Relaxed structures: R-3 CaSnO3(01-12) on P63mc GaN(10-10)

2 cells of CaSnO3(01-12) on 4 of GaN(10-10), with [01-1-1] along [1-21-3]; the film is strained by +3.0% and −3.0% in the plane and +0.4% along its normal. The learned potential PET-MAD placed the film on the substrate, for up to three pairs of terminations. DFT then relaxed up to 6 Å on each side of the interface, with the rest of the substrate held and the rest of the film rigid, and the same atoms of each slab alone.

The interface (20 Ca, 56 Ga, 56 N, 60 O and 20 Sn atoms), relaxed in r2SCAN+rVV10:
212
Lattice="3.1824 5.1828 0 -9.5471 5.1828 0 0 0 51.2" pbc="T T F"
N -3.182 3.224 6.618
N 0 3.224 6.618
N -6.364 8.407 6.618
N -3.182 8.407 6.618
Ga -6.366 5.015 6.882
Ga -3.184 5.015 6.882
Ga -0.001 5.015 6.882
Ga -6.366 10.198 6.882
Ga -4.772 2.605 7.423
Ga -1.59 2.605 7.423
Ga 1.593 2.605 7.423
Ga -4.772 7.788 7.423
N -7.957 5.841 7.497
N -4.774 5.841 7.497
N -1.592 5.841 7.497
N 1.591 5.841 7.497
N -4.773 3.223 9.343
N -1.59 3.223 9.343
N 1.592 3.223 9.343
N -4.773 8.406 9.343
Ga -7.957 5.163 9.397
Ga -4.774 5.163 9.397
Ga -1.592 5.163 9.397
Ga 1.59 5.163 9.397
N -0.002 0.646 10.261
Ga -3.181 2.606 10.251
Ga 0.001 2.606 10.251
N -6.367 5.829 10.261
N -3.184 5.829 10.261
N -0.002 5.829 10.261
Ga -6.364 7.788 10.251
Ga -3.181 7.788 10.251
Ga 0 0 12.1
N -3.182 3.23 12.1
N 0 3.23 12.1
Ga -6.365 5.183 12.1
Ga -3.182 5.183 12.1
Ga 0 5.183 12.1
N -6.365 8.413 12.1
N -3.182 8.413 12.1
Ga -4.774 2.591 13.018
Ga -1.591 2.591 13.018
Ga 1.591 2.591 13.018
N -7.956 5.822 13.018
N -4.774 5.822 13.018
N -1.591 5.822 13.018
N 1.591 5.822 13.018
Ga -4.774 7.774 13.018
N -4.774 3.23 14.856
N -1.591 3.23 14.856
N 1.591 3.23 14.856
Ga -7.956 5.183 14.856
Ga -4.774 5.183 14.856
Ga -1.591 5.183 14.856
Ga 1.591 5.183 14.856
N -4.774 8.413 14.856
N 0 0.639 15.774
Ga -3.182 2.591 15.774
Ga 0 2.591 15.774
N -6.365 5.822 15.774
N -3.182 5.822 15.774
N 0 5.822 15.774
Ga -6.365 7.774 15.774
Ga -3.182 7.774 15.774
Ga 0 0 17.612
N -3.182 3.23 17.612
N 0 3.23 17.612
Ga -6.365 5.183 17.612
Ga -3.182 5.183 17.612
Ga 0 5.183 17.612
N -6.365 8.413 17.612
N -3.182 8.413 17.612
Ga -4.774 2.591 18.53
Ga -1.591 2.591 18.53
Ga 1.591 2.591 18.53
N -7.956 5.822 18.53
N -4.774 5.822 18.53
N -1.591 5.822 18.53
N 1.591 5.822 18.53
Ga -4.774 7.774 18.53
N -4.776 8.429 20.347
N -4.765 3.231 20.355
N -1.559 3.237 20.384
N 1.587 3.229 20.387
Ga -7.954 5.198 20.371
Ga -4.773 5.185 20.376
Ga -1.604 5.195 20.382
Ga 1.588 5.184 20.354
N -0.004 0.651 21.248
Ga -3.155 2.585 21.237
Ga -6.347 7.758 21.25
Ga -3.197 7.767 21.223
Ga 0.011 2.593 21.348
N -6.369 5.82 21.293
N -3.198 5.828 21.291
N 0.005 5.813 21.26
N -3.16 3.282 23.072
Ga 3.061 5.148 23.063
Ga 0.02 5.194 23.139
N -6.335 8.392 23.082
N -3.146 8.481 23.058
Ga -6.299 5.223 23.175
Ga -3.212 5.234 23.224
N 0.057 3.199 23.311
Ga -1.577 7.648 23.63
N -1.572 5.867 23.933
Ga -7.79 7.539 23.941
N -8.064 5.645 23.965
N 1.582 5.792 24.021
Ga -4.705 7.894 24.003
Ga -1.656 2.503 24.06
N -4.777 5.958 24.082
O -2.04 3.405 25.715
O -7.256 7.313 25.771
O -4.432 8.665 25.838
Ca 0.417 3.943 25.925
Sn -8.445 5.489 26.096
Ca -5.02 6.343 26.414
O 0.132 5.978 26.539
Sn -3.694 2.619 26.607
O 2.618 4.6 26.914
O 0.131 1.894 27.15
O -2.398 6.992 27.053
O -4.62 4.3 27.166
O -7.233 5.359 27.835
Sn -3.285 8.661 27.781
Sn -1.489 0.943 27.95
Ca -1.914 4.929 27.955
Ca -7.243 7.874 28.041
O -2.591 2.655 28.352
O 0.283 4.538 28.514
O -4.9 7.529 28.475
O -5.868 3.225 29.764
O -0.905 0.514 29.866
O -3.056 5.349 30.033
Ca -8.172 5.496 30.16
O -7.889 7.828 30.175
Ca -3.572 2.994 30.293
Sn -4.186 7.017 30.368
Sn 0.625 4.386 30.462
O -1.159 3.551 31.062
O -5.932 6.142 31.062
O -0.27 6.088 31.282
O -5.044 8.68 31.282
Sn -2.036 5.227 31.952
Sn -6.81 7.818 31.952
Ca -1.123 1.521 32.096
Ca -5.896 4.112 32.096
O 1.659 4.34 32.245
O -3.114 6.931 32.245
O -3.634 3.901 32.496
O -8.408 6.492 32.496
O -1.521 4.852 33.906
O -6.295 7.443 33.906
O -2.042 1.821 34.156
O -6.815 4.412 34.156
Ca 0.742 4.64 34.306
Ca -4.032 7.231 34.306
Sn -3.119 3.525 34.45
Sn -7.893 6.116 34.45
O -0.113 0.072 35.118
O -4.886 2.663 35.118
O 0.776 2.609 35.339
O -3.997 5.201 35.339
Sn -0.99 1.748 36.009
Sn -5.763 4.339 36.009
Ca -1.668 5.816 36.152
Ca -6.441 8.407 36.152
O -2.068 3.452 36.301
O -6.842 6.043 36.301
O 0.595 5.605 36.553
O -4.179 8.196 36.553
O -0.475 1.373 37.962
O -5.249 3.964 37.962
O -2.587 6.116 38.213
O -7.36 8.707 38.213
Ca -2.986 3.752 38.362
Ca -7.759 6.343 38.362
Sn 1.11 5.229 38.506
Sn -3.664 7.82 38.506
O -0.658 4.367 39.175
O -5.431 6.958 39.175
O -2.951 1.722 39.395
O -7.725 4.313 39.395
Sn -1.53 6.045 40.074
Sn -6.304 8.636 40.074
Ca -0.611 2.321 40.164
Ca -5.385 4.913 40.164
O 2.168 5.159 40.347
O -2.605 7.75 40.347
O -3.138 4.745 40.621
O -7.911 7.337 40.621
O -1.036 5.695 42.039
O -5.809 8.286 42.039
O -1.564 2.631 42.142
O -6.338 5.222 42.142
Ca 1.243 5.38 42.423
Ca -3.53 7.972 42.423
Sn -2.612 4.336 42.575
Sn -7.386 6.928 42.575
O 0.432 0.819 43.256
O -4.341 3.41 43.256
O 1.232 3.363 43.514
O -3.541 5.954 43.514
Sn -0.598 2.503 43.958
Sn -5.371 5.094 43.958
Ca -1.058 6.537 44.344
Ca -5.831 9.129 44.344
O -1.483 4.261 44.364
O -6.256 6.853 44.364
O -2.005 1.246 44.576
O -6.779 3.837 44.576

The strained slab of R-3 CaSnO3(01-12) alone (20 Ca, 60 O and 20 Sn atoms), relaxed in r2SCAN+rVV10:
100
Lattice="3.1824 5.1828 0 -9.5471 5.1828 0 0 0 32" pbc="T T F"
O -2.091 4.036 6.658
O -6.864 6.627 6.658
Ca 0.143 3.933 6.903
O 0.564 6.208 6.873
Ca -4.629 6.524 6.903
O -4.21 8.799 6.874
Sn -3.494 2.784 7.283
Sn -8.268 5.375 7.283
O 2.634 4.514 7.716
O -2.14 7.106 7.716
O 0.247 1.875 7.975
O -4.527 4.466 7.975
Sn -1.48 0.944 8.653
Sn -6.254 3.535 8.653
Ca -2.155 5.092 8.813
Ca -6.928 7.683 8.813
O -2.536 2.646 9.089
O -7.31 5.237 9.089
O 0.123 4.771 9.197
O -4.651 7.362 9.197
O -0.956 0.536 10.601
O -5.729 3.127 10.601
O -3.081 5.311 10.885
O -7.855 7.902 10.884
Ca -3.482 2.964 11.072
Ca -8.255 5.556 11.072
Sn 0.62 4.423 11.162
Sn -4.154 7.014 11.162
O -1.143 3.563 11.835
O -5.917 6.154 11.835
O -0.254 6.1 12.055
O -5.028 8.691 12.055
Sn -2.02 5.239 12.725
Sn -6.794 7.83 12.725
Ca -1.107 1.533 12.868
Ca -5.881 4.124 12.868
O 1.675 4.351 13.017
O -3.099 6.943 13.017
O -3.618 3.913 13.269
O -8.392 6.504 13.269
O -1.506 4.864 14.678
O -6.279 7.455 14.678
O -2.026 1.833 14.929
O -6.8 4.424 14.929
Ca 0.758 4.651 15.079
Ca -4.016 7.243 15.079
Sn -3.103 3.537 15.222
Sn -7.877 6.128 15.222
O -0.097 0.084 15.891
O -4.87 2.675 15.891
O 0.792 2.621 16.112
O -3.982 5.212 16.112
Sn -0.974 1.76 16.782
Sn -5.748 4.351 16.782
Ca -1.652 5.828 16.925
Ca -6.426 8.419 16.925
O -2.052 3.464 17.074
O -6.826 6.055 17.074
O 0.61 5.616 17.326
O -4.163 8.208 17.326
O -0.459 1.385 18.735
O -5.233 3.976 18.735
O -2.571 6.128 18.986
O -7.345 8.719 18.986
Ca -2.97 3.764 19.135
Ca -7.743 6.355 19.135
Sn 1.125 5.24 19.279
Sn -3.648 7.832 19.279
O -0.642 4.379 19.948
O -5.415 6.97 19.948
O -2.936 1.733 20.168
O -7.709 4.325 20.168
Sn -1.515 6.057 20.846
Sn -6.288 8.648 20.846
Ca -0.595 2.333 20.936
Ca -5.369 4.925 20.936
O 2.184 5.17 21.12
O -2.589 7.762 21.12
O -3.122 4.757 21.394
O -7.896 7.349 21.394
O -1.02 5.706 22.812
O -5.794 8.298 22.812
O -1.548 2.643 22.915
O -6.322 5.234 22.915
Ca 1.259 5.392 23.196
Ca -3.515 7.984 23.196
Sn -2.596 4.348 23.347
Sn -7.37 6.94 23.347
O 0.448 0.83 24.029
O -4.326 3.422 24.029
O 1.248 3.375 24.287
O -3.526 5.966 24.287
Sn -0.582 2.515 24.731
Sn -5.356 5.106 24.731
O -1.467 4.273 25.137
Ca -1.042 6.549 25.117
O -6.241 6.864 25.137
Ca -5.815 9.141 25.117
O -1.99 1.258 25.349
O -6.763 3.849 25.349
